Relaxed structures from a DFT study of interstitial Cr inside the layer in free-standing monolayer 2H-MoTe2

They can include metastable forms and reference structures, such as a clean host or a free molecule. Learned potentials proposed many of the starting structures, and made any amorphous part.

A slab (CrMo36Te72, charge -1, net moment 1 μB), relaxed in HSE06:
109
Lattice="21.0747 0 0 -10.5374 18.2512 0 0 0 20" pbc="T T F"
Te 1.75 5.247 8.109
Te -6.877 14.103 8.139
Te 6.89 14.111 8.121
Te -5.063 17.132 8.119
Te 7.021 2.013 8.218
Te 10.538 2.031 8.21
Te 14.037 2.017 8.225
Te 17.537 2.031 8.224
Te 5.253 5.069 8.217
Te 8.777 5.067 8.223
Te 12.293 5.071 8.211
Te 15.809 5.084 8.226
Te -1.755 5.17 8.186
Te -3.517 8.134 8.196
Te 3.515 8.141 8.218
Te 7.028 8.108 8.206
Te 10.538 8.118 8.221
Te 14.045 8.111 8.21
Te -0.013 8.175 8.207
Te -5.242 11.117 8.212
Te 5.244 11.131 8.212
Te -1.74 11.151 8.199
Te 1.748 11.156 8.195
Te 8.772 11.162 8.218
Te 12.299 11.165 8.214
Te -3.436 14.142 8.204
Te 0.011 14.175 8.199
Te 3.462 14.168 8.211
Te -8.555 17.117 8.177
Te -1.694 17.221 8.213
Te 1.74 17.222 8.194
Te 5.179 17.184 8.19
Te 8.632 17.189 8.22
Te 3.44 1.993 8.3
Te -0.062 2.132 8.26
Te 10.513 14.265 8.314
Mo 10.564 0 10
Mo 1.517 0.844 10
Mo 5.279 3.048 10
Mo 8.775 3.025 10
Mo 12.278 3.047 10
Mo 15.783 3.051 10
Mo -1.852 3.209 10
Mo 1.668 3.428 10
Mo -3.504 6.148 10
Mo 3.496 6.112 10
Mo 7.01 6.088 10
Mo 10.539 6.084 10
Mo 14.038 6.095 10
Mo 0.031 6.174 10
Mo 5.278 9.118 10
Mo 8.768 9.126 10
Mo 12.304 9.138 10
Mo 15.811 9.109 10
Mo -1.774 9.153 10
Mo 1.746 9.161 10
Mo -6.979 12.144 10
Mo -3.479 12.136 10
Mo 3.48 12.145 10
Mo 10.537 12.149 10
Mo 0.007 12.16 10
Mo 6.981 12.155 10
Mo -8.498 15.053 10
Mo 5.216 15.14 10
Mo 8.462 15.073 10
Mo -5.162 15.157 10
Mo -1.715 15.182 10
Mo 1.725 15.204 10
Cr 10.525 16.886 10
Mo -6.673 18.015 10
Mo -3.453 18.216 10
Mo 3.457 18.212 10
Mo 6.84 18.232 10
Te 3.44 1.993 11.699
Te -0.062 2.132 11.74
Te 10.513 14.265 11.686
Te 7.021 2.013 11.782
Te 10.538 2.031 11.79
Te 14.036 2.017 11.775
Te 17.537 2.031 11.777
Te 5.254 5.068 11.783
Te 8.777 5.067 11.777
Te 12.293 5.072 11.789
Te 15.809 5.084 11.774
Te -1.756 5.17 11.814
Te -3.518 8.134 11.804
Te 3.515 8.141 11.782
Te 7.028 8.108 11.794
Te 10.538 8.118 11.779
Te 14.045 8.111 11.79
Te -0.013 8.175 11.793
Te -5.242 11.117 11.788
Te 5.245 11.131 11.788
Te -1.74 11.151 11.8
Te 1.748 11.156 11.804
Te 8.772 11.162 11.782
Te 12.299 11.165 11.785
Te -3.436 14.142 11.795
Te 0.011 14.175 11.8
Te 3.462 14.168 11.789
Te -8.555 17.117 11.823
Te -1.694 17.221 11.787
Te 1.739 17.222 11.806
Te 5.179 17.184 11.81
Te 8.631 17.189 11.78
Te 1.75 5.247 11.891
Te -6.877 14.103 11.86
Te 6.89 14.111 11.879
Te -5.063 17.132 11.881

A slab (CrMo36Te72, charge +2), relaxed in rev-vdW-DF2:
109
Lattice="21.2289 0 0 -10.6145 18.3848 0 0 0 20" pbc="T T F"
Te -1.768 5.247 8.058
Te -8.722 17.292 8.058
Te 5.187 17.293 8.058
Te 3.558 2.032 8.185
Te 14.136 2.032 8.185
Te 7.088 2.05 8.181
Te 10.606 2.05 8.18
Te 1.771 5.127 8.186
Te 5.313 5.108 8.195
Te 8.847 5.112 8.182
Te 12.381 5.108 8.196
Te 15.922 5.127 8.185
Te -3.552 8.195 8.198
Te 0.016 8.195 8.197
Te 3.552 8.175 8.181
Te 7.083 8.167 8.182
Te 10.611 8.167 8.181
Te 14.142 8.175 8.181
Te -5.305 11.235 8.179
Te -1.768 11.241 8.184
Te 1.769 11.235 8.18
Te 5.31 11.221 8.18
Te 8.847 11.229 8.196
Te 12.383 11.221 8.181
Te -7.061 14.273 8.198
Te -3.531 14.295 8.184
Te -0.004 14.295 8.183
Te 3.526 14.273 8.197
Te 7.06 14.288 8.186
Te 10.633 14.288 8.185
Te -5.277 17.364 8.197
Te -1.767 17.361 8.18
Te 1.742 17.364 8.198
Te 0.012 2.048 8.252
Te 17.682 2.048 8.253
Te 8.847 17.352 8.252
Mo 7.099 0.013 9.999
Mo 10.594 0.014 9.999
Cr 19.462 1.021 10.001
Mo 12.377 3.05 10
Mo 1.824 3.094 10
Mo 5.316 3.051 9.999
Mo 8.848 3.075 9.999
Mo 15.869 3.095 10
Mo -1.766 3.435 10
Mo -3.511 6.125 10
Mo -0.025 6.127 10
Mo 3.533 6.14 9.999
Mo 7.084 6.131 9.999
Mo 10.609 6.132 9.999
Mo 14.163 6.14 10
Mo -1.767 9.205 9.999
Mo 1.793 9.203 9.999
Mo 5.318 9.186 9.999
Mo 8.848 9.183 9.999
Mo 12.374 9.185 9.999
Mo 15.9 9.204 9.999
Mo 3.541 12.229 9.999
Mo 14.153 12.229 9.999
Mo -3.539 12.254 9.999
Mo 0.003 12.256 9.999
Mo 7.063 12.255 10
Mo 10.63 12.257 10
Mo -8.833 15.343 10
Mo -5.295 15.314 9.999
Mo -1.767 15.321 9.999
Mo 1.759 15.313 9.999
Mo 5.296 15.344 10
Mo 8.848 15.26 10
Mo -10.29 18.197 10
Mo 6.757 18.197 10.001
Mo -7.089 18.362 10
Mo 3.555 18.362 10
Te 0.012 2.048 11.749
Te 17.682 2.048 11.747
Te 8.847 17.352 11.749
Te 3.558 2.032 11.814
Te 14.136 2.032 11.814
Te 7.088 2.05 11.817
Te 10.605 2.05 11.819
Te 1.771 5.127 11.814
Te 5.313 5.108 11.804
Te 8.847 5.112 11.817
Te 12.381 5.108 11.803
Te 15.922 5.127 11.815
Te -3.552 8.195 11.801
Te 0.017 8.196 11.802
Te 3.552 8.176 11.817
Te 7.083 8.167 11.817
Te 10.611 8.167 11.818
Te 14.142 8.176 11.818
Te -5.305 11.235 11.82
Te -1.768 11.241 11.815
Te 1.769 11.235 11.819
Te 5.31 11.221 11.818
Te 8.847 11.229 11.803
Te 12.383 11.221 11.817
Te -7.061 14.273 11.801
Te -3.531 14.295 11.814
Te -0.004 14.295 11.816
Te 3.525 14.272 11.802
Te 7.06 14.287 11.814
Te 10.633 14.288 11.815
Te -5.276 17.364 11.802
Te -1.768 17.361 11.819
Te 1.741 17.363 11.801
Te -1.768 5.247 11.942
Te -8.721 17.292 11.942
Te 5.187 17.292 11.942

A slab (CrMo36Te72, charge +1, net moment 1 μB), relaxed in rev-vdW-DF2:
109
Lattice="21.2289 0 0 -10.6145 18.3848 0 0 0 20" pbc="T T F"
Te -1.77 5.267 8.075
Te -8.717 17.292 8.062
Te 5.181 17.294 8.062
Te 3.553 2.03 8.188
Te 7.087 2.047 8.187
Te 10.605 2.047 8.186
Te 14.139 2.031 8.189
Te 1.763 5.122 8.194
Te 5.307 5.103 8.201
Te 8.846 5.108 8.189
Te 12.385 5.104 8.204
Te 15.926 5.123 8.194
Te -3.554 8.207 8.197
Te 0.015 8.207 8.194
Te 3.546 8.172 8.185
Te 7.08 8.163 8.189
Te 10.611 8.164 8.189
Te 14.144 8.173 8.187
Te -5.305 11.238 8.18
Te -1.769 11.246 8.185
Te 1.767 11.238 8.18
Te 5.306 11.217 8.183
Te 8.846 11.227 8.199
Te 12.385 11.218 8.185
Te -7.058 14.27 8.196
Te -3.532 14.297 8.185
Te -0.006 14.297 8.183
Te 3.521 14.27 8.195
Te 7.055 14.28 8.187
Te 10.637 14.28 8.186
Te -5.274 17.361 8.198
Te -1.768 17.36 8.181
Te 1.738 17.362 8.199
Te -0.015 2.058 8.256
Te 17.706 2.059 8.26
Te 8.846 17.333 8.26
Mo 7.101 0.007 10.002
Mo 10.591 0.009 10.002
Cr 19.461 0.986 10.002
Mo 5.314 3.046 10.003
Mo 12.377 3.045 10.004
Mo 1.82 3.083 10.002
Mo 8.846 3.07 10.004
Mo 15.869 3.087 10.004
Mo -1.766 3.448 10.005
Mo 3.529 6.139 10.002
Mo 7.081 6.126 10.004
Mo 10.609 6.127 10.005
Mo 14.163 6.141 10.005
Mo -3.517 6.154 10.003
Mo -0.023 6.156 10.002
Mo -1.768 9.214 10
Mo 1.789 9.21 10
Mo 5.312 9.184 10.001
Mo 8.846 9.182 10.003
Mo 12.378 9.184 10.003
Mo 15.901 9.211 10.002
Mo 3.536 12.23 9.999
Mo 7.058 12.248 10
Mo 10.633 12.249 10.001
Mo 14.157 12.23 10.001
Mo -3.539 12.258 9.999
Mo 0.001 12.259 9.998
Mo 8.846 15.239 9.999
Mo -8.823 15.33 10
Mo -5.294 15.312 10
Mo -1.768 15.321 9.999
Mo 1.756 15.31 9.999
Mo 5.284 15.331 9.999
Mo -10.296 18.166 9.999
Mo 6.761 18.164 10
Mo -7.076 18.359 10.001
Mo 3.541 18.36 10.001
Te -0.015 2.058 11.748
Te 17.706 2.059 11.745
Te 8.846 17.333 11.74
Te 3.552 2.029 11.816
Te 7.086 2.045 11.82
Te 10.605 2.045 11.821
Te 14.139 2.029 11.817
Te 1.763 5.122 11.81
Te 5.306 5.103 11.805
Te 8.845 5.108 11.82
Te 12.385 5.104 11.806
Te 15.927 5.123 11.814
Te -3.553 8.209 11.807
Te 0.016 8.209 11.808
Te 3.546 8.174 11.817
Te 7.079 8.165 11.816
Te 10.611 8.165 11.818
Te 14.145 8.175 11.82
Te -5.304 11.24 11.821
Te -1.768 11.247 11.814
Te 1.767 11.239 11.818
Te 5.305 11.219 11.817
Te 8.845 11.229 11.804
Te 12.386 11.22 11.818
Te -7.058 14.271 11.804
Te -3.531 14.296 11.814
Te -0.006 14.296 11.814
Te 3.521 14.27 11.803
Te 7.054 14.281 11.812
Te 10.637 14.282 11.813
Te -5.275 17.36 11.804
Te -1.768 17.358 11.821
Te 1.739 17.36 11.802
Te -1.769 5.269 11.932
Te -8.719 17.292 11.938
Te 5.182 17.292 11.938

A slab (CrMo36Te72, net moment 2 μB), relaxed in rev-vdW-DF2:
109
Lattice="21.2289 0 0 -10.6145 18.3848 0 0 0 20" pbc="T T F"
Te -1.772 5.252 8.082
Te -8.702 17.277 8.052
Te 5.16 17.279 8.074
Te 3.559 2.028 8.186
Te 7.089 2.046 8.182
Te 10.608 2.046 8.185
Te 14.144 2.026 8.197
Te 1.762 5.136 8.193
Te 5.304 5.108 8.201
Te 8.847 5.112 8.188
Te 12.391 5.105 8.203
Te 15.934 5.124 8.197
Te -3.549 8.205 8.202
Te 0.011 8.207 8.201
Te 3.545 8.18 8.187
Te 7.08 8.171 8.188
Te 10.613 8.17 8.187
Te 14.148 8.177 8.187
Te -5.3 11.236 8.18
Te -1.769 11.245 8.185
Te 1.761 11.236 8.182
Te 5.304 11.227 8.185
Te 8.845 11.241 8.2
Te 12.387 11.225 8.183
Te -7.047 14.267 8.19
Te -3.527 14.291 8.181
Te -0.013 14.291 8.183
Te 3.505 14.265 8.193
Te 7.053 14.297 8.187
Te 10.635 14.295 8.181
Te -5.264 17.354 8.188
Te -1.769 17.356 8.178
Te 1.725 17.353 8.193
Te 17.681 2.021 8.267
Te 0.024 2.053 8.266
Te 8.829 17.364 8.255
Mo 7.103 0.005 9.996
Mo 10.586 0.004 9.999
Cr 19.484 1.035 10
Mo 5.322 3.047 9.997
Mo 12.375 3.046 10.001
Mo 1.838 3.104 10
Mo 8.848 3.07 9.998
Mo 15.872 3.098 10.01
Mo -1.745 3.452 10.027
Mo 7.081 6.131 10
Mo 10.613 6.132 10
Mo 14.167 6.146 10.003
Mo -3.512 6.161 10.01
Mo -0.029 6.165 10.01
Mo 3.53 6.15 10.003
Mo -1.768 9.221 10.005
Mo 1.787 9.214 10.003
Mo 5.313 9.192 10.001
Mo 8.847 9.19 9.999
Mo 12.379 9.19 10
Mo 15.904 9.214 10.002
Mo 3.527 12.23 10.001
Mo 14.162 12.231 9.997
Mo -3.536 12.258 10
Mo -0.004 12.257 10.001
Mo 7.056 12.259 9.999
Mo 10.636 12.26 9.996
Mo -8.804 15.328 9.99
Mo -5.282 15.308 9.995
Mo -1.771 15.317 9.998
Mo 1.742 15.305 10
Mo 5.255 15.323 9.999
Mo 8.849 15.261 9.99
Mo -10.267 18.212 9.974
Mo 6.739 18.19 10
Mo -7.059 18.342 9.99
Mo 3.514 18.339 10.001
Te 17.683 2.029 11.745
Te 0.021 2.059 11.734
Te 8.822 17.366 11.734
Te 3.559 2.023 11.807
Te 7.088 2.045 11.812
Te 10.606 2.045 11.814
Te 14.139 2.024 11.813
Te 1.767 5.133 11.814
Te 5.306 5.103 11.799
Te 8.847 5.11 11.811
Te 12.388 5.104 11.8
Te 15.927 5.127 11.819
Te -3.552 8.213 11.81
Te 0.013 8.213 11.812
Te 3.548 8.181 11.818
Te 7.081 8.171 11.812
Te 10.612 8.171 11.812
Te 14.145 8.179 11.817
Te -5.303 11.241 11.82
Te -1.771 11.25 11.819
Te 1.762 11.239 11.822
Te 5.306 11.229 11.815
Te 8.848 11.243 11.797
Te 12.386 11.229 11.813
Te -7.052 14.273 11.797
Te -3.53 14.295 11.814
Te -0.014 14.293 11.816
Te 3.506 14.267 11.806
Te 7.057 14.301 11.803
Te 10.635 14.301 11.803
Te -5.27 17.356 11.799
Te -1.772 17.357 11.818
Te 1.723 17.352 11.807
Te -1.772 5.275 11.948
Te -8.721 17.288 11.918
Te 5.16 17.279 11.926

A slab (CrMo36Te72, charge -1, net moment 3 μB), relaxed in rev-vdW-DF2:
109
Lattice="21.2289 0 0 -10.6145 18.3848 0 0 0 20" pbc="T T F"
Te -1.768 5.277 8.07
Te -8.697 17.277 8.071
Te 5.16 17.277 8.071
Te 3.552 2.02 8.193
Te 7.086 2.041 8.188
Te 10.606 2.041 8.188
Te 14.141 2.02 8.193
Te 1.757 5.128 8.192
Te 5.299 5.101 8.205
Te 8.846 5.108 8.193
Te 12.393 5.101 8.205
Te 15.934 5.128 8.192
Te -3.549 8.218 8.194
Te 0.012 8.218 8.194
Te 3.542 8.179 8.188
Te 7.079 8.169 8.193
Te 10.613 8.169 8.192
Te 14.149 8.179 8.188
Te -5.298 11.24 8.181
Te 1.761 11.24 8.182
Te 5.302 11.227 8.188
Te 8.846 11.244 8.206
Te 12.389 11.227 8.188
Te -1.768 11.251 8.185
Te -7.041 14.265 8.195
Te -3.524 14.291 8.185
Te -0.013 14.291 8.185
Te 3.504 14.265 8.195
Te 7.052 14.299 8.193
Te 10.64 14.298 8.192
Te -5.26 17.349 8.194
Te 1.723 17.349 8.195
Te -1.768 17.353 8.182
Te 0.003 2.043 8.267
Te 17.689 2.043 8.267
Te 8.846 17.36 8.268
Mo 7.107 -0.001 10.002
Mo 10.585 -0.001 10.002
Cr 19.46 1.021 9.998
Mo 5.319 3.041 10.001
Mo 12.373 3.041 10.002
Mo 1.829 3.098 9.999
Mo 8.846 3.065 10.002
Mo 15.862 3.099 10
Mo -1.768 3.471 9.998
Mo 3.525 6.148 10.001
Mo 7.078 6.128 10.002
Mo 10.614 6.129 10.002
Mo 14.167 6.149 10.001
Mo -3.51 6.182 10
Mo -0.028 6.183 10
Mo -5.322 9.219 10.001
Mo -1.768 9.228 10.001
Mo 1.784 9.218 10.002
Mo 5.309 9.191 10.002
Mo 8.846 9.19 10.002
Mo 12.382 9.191 10.002
Mo -7.06 12.229 10.002
Mo 3.523 12.229 10.002
Mo -3.534 12.259 10.002
Mo -0.004 12.259 10.002
Mo 7.051 12.257 10.002
Mo 10.64 12.258 10.001
Mo -8.785 15.317 10.001
Mo -5.275 15.303 10.002
Mo -1.768 15.314 10.002
Mo 1.738 15.302 10.002
Mo 5.247 15.318 10.001
Mo 8.846 15.251 10
Mo -10.261 18.182 9.999
Mo 6.725 18.181 9.999
Mo -7.042 18.331 10
Mo 3.506 18.332 10.001
Te 0.001 2.043 11.731
Te 17.691 2.043 11.73
Te 8.846 17.362 11.73
Te 3.55 2.02 11.808
Te 7.085 2.041 11.815
Te 10.607 2.041 11.816
Te 14.142 2.021 11.808
Te 1.756 5.127 11.808
Te 5.299 5.101 11.798
Te 8.846 5.108 11.811
Te 12.393 5.101 11.798
Te 15.935 5.128 11.808
Te -3.549 8.217 11.808
Te 0.011 8.217 11.808
Te 3.542 8.178 11.815
Te 7.079 8.169 11.811
Te 10.613 8.169 11.812
Te 14.15 8.178 11.815
Te -5.298 11.24 11.822
Te -1.769 11.25 11.819
Te 1.761 11.239 11.822
Te 5.303 11.227 11.816
Te 8.846 11.245 11.798
Te 12.389 11.228 11.815
Te -7.042 14.266 11.808
Te -3.524 14.291 11.819
Te -0.013 14.291 11.82
Te 3.504 14.266 11.809
Te 7.052 14.3 11.809
Te 10.639 14.299 11.809
Te -5.261 17.349 11.809
Te 1.724 17.349 11.809
Te -1.768 17.353 11.822
Te -1.769 5.276 11.929
Te -8.698 17.278 11.929
Te 5.162 17.278 11.93

A slab (CrMo36Te72, charge -2, net moment 4 μB), relaxed in rev-vdW-DF2:
109
Lattice="21.2289 0 0 -10.6145 18.3848 0 0 0 20" pbc="T T F"
Te -1.768 5.28 8.065
Te -8.703 17.273 8.068
Te 5.163 17.271 8.067
Te 3.545 2.007 8.206
Te 7.082 2.035 8.191
Te 10.608 2.035 8.19
Te 14.145 2.004 8.208
Te 1.752 5.128 8.195
Te 5.295 5.096 8.202
Te 8.846 5.102 8.199
Te 12.398 5.095 8.202
Te 15.941 5.13 8.195
Te -3.548 8.222 8.197
Te 0.011 8.221 8.199
Te 3.541 8.174 8.191
Te 7.078 8.164 8.195
Te 10.614 8.163 8.195
Te 14.15 8.175 8.191
Te -5.301 11.24 8.18
Te 1.762 11.24 8.18
Te 5.303 11.224 8.188
Te 8.846 11.237 8.202
Te 12.388 11.224 8.188
Te -1.769 11.254 8.185
Te -7.043 14.264 8.2
Te -3.526 14.288 8.185
Te -0.015 14.288 8.185
Te 3.503 14.263 8.201
Te 7.053 14.292 8.195
Te 10.637 14.293 8.195
Te -5.259 17.341 8.189
Te -1.77 17.349 8.184
Te 1.717 17.339 8.188
Te -0.004 2.044 8.27
Te 17.693 2.044 8.271
Te 8.844 17.359 8.271
Cr 19.457 1.022 10
Mo 5.319 3.043 10.001
Mo 12.37 3.043 10
Mo 1.82 3.103 10
Mo 8.845 3.055 10.001
Mo 15.869 3.106 9.999
Mo -1.769 3.483 9.999
Mo 3.527 6.142 10.001
Mo 7.07 6.121 10.001
Mo 10.623 6.121 10.001
Mo 14.165 6.143 10
Mo -3.497 6.186 10
Mo -0.038 6.183 10
Mo -5.323 9.225 10.001
Mo -1.769 9.237 10.001
Mo 1.786 9.224 10.001
Mo 5.31 9.19 10.001
Mo 8.846 9.188 10.001
Mo 12.382 9.191 10.001
Mo 3.523 12.223 10.001
Mo 7.056 12.247 10.001
Mo 10.635 12.248 10
Mo 14.167 12.224 10.001
Mo -3.538 12.256 10.001
Mo -0.001 12.255 10.001
Mo 8.845 15.247 10
Mo -8.793 15.32 10
Mo -5.272 15.304 10.001
Mo -1.77 15.313 10.001
Mo 1.731 15.303 10.001
Mo 5.254 15.319 10
Mo -10.262 18.177 9.999
Mo 6.72 18.174 9.999
Mo -7.043 18.299 10
Mo 3.502 18.292 10
Mo -3.511 18.374 10.001
Mo -0.028 18.373 10.001
Te -0.004 2.044 11.729
Te 17.692 2.044 11.728
Te 8.844 17.359 11.727
Te 3.544 2.007 11.794
Te 7.082 2.035 11.811
Te 10.609 2.035 11.811
Te 14.146 2.004 11.792
Te 1.751 5.128 11.805
Te 5.295 5.096 11.8
Te 8.846 5.102 11.803
Te 12.398 5.095 11.799
Te 15.941 5.13 11.805
Te -3.548 8.222 11.804
Te 0.011 8.22 11.803
Te 3.542 8.174 11.81
Te 7.078 8.164 11.807
Te 10.614 8.164 11.806
Te 14.15 8.175 11.81
Te -5.301 11.24 11.822
Te 1.763 11.24 11.822
Te 5.304 11.224 11.813
Te 8.846 11.237 11.799
Te 12.387 11.224 11.813
Te -1.77 11.254 11.817
Te -7.044 14.265 11.801
Te -3.526 14.288 11.817
Te -0.014 14.288 11.817
Te 3.504 14.264 11.801
Te 7.053 14.292 11.805
Te 10.637 14.293 11.805
Te -5.259 17.341 11.813
Te -1.77 17.349 11.819
Te 1.718 17.339 11.814
Te -1.769 5.279 11.935
Te -8.704 17.273 11.932
Te 5.164 17.272 11.933
